Relaxed structures: P63/mmc PdTe(10-10) on P-4m2 AlGaAs2(100) [zincblende (110)]

1 cell of PdTe(10-10) on 1 of AlGaAs2(100), with [1-210] along [010]; the film is strained by −0.6% and −4.2% in the plane and +3.7% along its normal. The learned potential PET-MAD placed the film on the substrate, for up to three pairs of terminations. DFT then relaxed up to 6 Å on each side of the interface, with the rest of the substrate held and the rest of the film rigid, and the same atoms of each slab alone.

The interface (6 Al, 12 As, 6 Ga, 8 Pd and 8 Te atoms), relaxed in r2SCAN+rVV10:
40
Lattice="3.9959 0 0 0 5.6719 0 0 0 51.2" pbc="T T F"
As 1.995 4.082 6.756
Ga 3.993 5.254 7.448
Al 1.998 2.846 8.888
As 3.994 1.431 9.005
As 2.001 4.216 10.96
Ga 0.004 5.653 11.003
As 0 1.421 12.982
Al 1.998 2.836 12.982
Ga 0 0 14.98
As 1.998 4.251 14.98
As 0 1.421 16.977
Al 1.998 2.836 16.977
Ga 0 0 18.976
As 1.998 4.251 18.976
As 0 1.421 20.973
Al 1.998 2.836 20.973
Ga 0 0 22.971
As 1.998 4.251 22.971
Al 1.996 2.816 24.946
As 3.994 1.399 24.996
As 1.994 4.251 26.915
Ga 3.992 5.667 27.04
Al 1.993 2.734 28.807
As 3.991 1.374 29.088
Te 1.991 4.359 30.917
Pd 3.988 0.443 31.463
Pd 3.989 3.145 32.261
Te 1.991 1.651 33.192
Te 3.988 4.549 34.565
Pd 1.99 0.368 35.676
Pd 1.99 3.176 35.822
Te 3.988 1.791 37.036
Te 1.99 4.627 38.231
Pd 3.989 0.363 39.497
Pd 3.987 3.214 39.495
Te 1.992 1.787 40.72
Te 0 4.617 42.066
Pd 1.999 0.385 43.178
Pd 2 3.17 43.179
Te 0.002 1.778 44.465

The strained slab of P63/mmc PdTe(10-10) alone (8 Pd and 8 Te atoms), relaxed in r2SCAN+rVV10:
16
Lattice="3.9959 0 0 0 5.6719 0 0 0 26.88" pbc="T T F"
Te 1.993 4.676 6.676
Pd 3.991 0.401 7.946
Pd 3.991 3.255 7.915
Te 1.993 1.834 9.033
Te 3.989 4.661 10.387
Pd 1.991 0.385 11.609
Pd 1.99 3.213 11.55
Te 3.989 1.811 12.847
Te 1.991 4.646 14.042
Pd 3.989 0.383 15.309
Pd 3.987 3.233 15.306
Te 1.992 1.807 16.532
Te 0 4.636 17.877
Pd 1.999 0.405 18.99
Pd 2 3.19 18.991
Te 0.003 1.798 20.276

The interface (6 Al, 12 As, 6 Ga, 8 Pd and 8 Te atoms), relaxed in r2SCAN+rVV10:
40
Lattice="3.9959 0 0 0 5.6719 0 0 0 51.2" pbc="T T F"
As 3.987 1.241 6.776
Al 1.989 2.427 7.433
Ga 0 0.022 8.924
As 1.997 4.26 9.015
As 3.993 1.405 10.99
Al 1.996 2.828 11.016
Ga 0 0 13.001
As 1.998 4.251 13.001
As 0 1.421 14.999
Al 1.998 2.836 14.999
Ga 0 0 16.997
As 1.998 4.251 16.997
As 0 1.421 18.995
Al 1.998 2.836 18.995
Ga 0 0 20.993
As 1.998 4.251 20.993
As 0 1.421 22.991
Al 1.998 2.836 22.991
As 1.998 4.236 25.019
Ga 0 5.655 24.958
As 0 1.43 26.919
Al 1.998 2.841 27.065
Ga 0 5.582 28.807
As 1.998 4.221 29.122
Te 3.994 1.561 30.917
Pd 1.996 3.319 31.494
Pd 1.996 0.366 32.27
Te 3.994 4.553 33.21
Te 1.996 1.799 34.56
Pd 3.994 3.28 35.692
Pd 3.993 0.421 35.819
Te 1.995 4.712 37.038
Te 3.993 1.876 38.233
Pd 1.994 0.463 39.497
Pd 1.996 3.285 39.5
Te 3.995 4.709 40.722
Te 2.003 1.866 42.068
Pd 0.007 0.419 43.182
Pd 0.006 3.307 43.18
Te 2.005 4.699 44.467
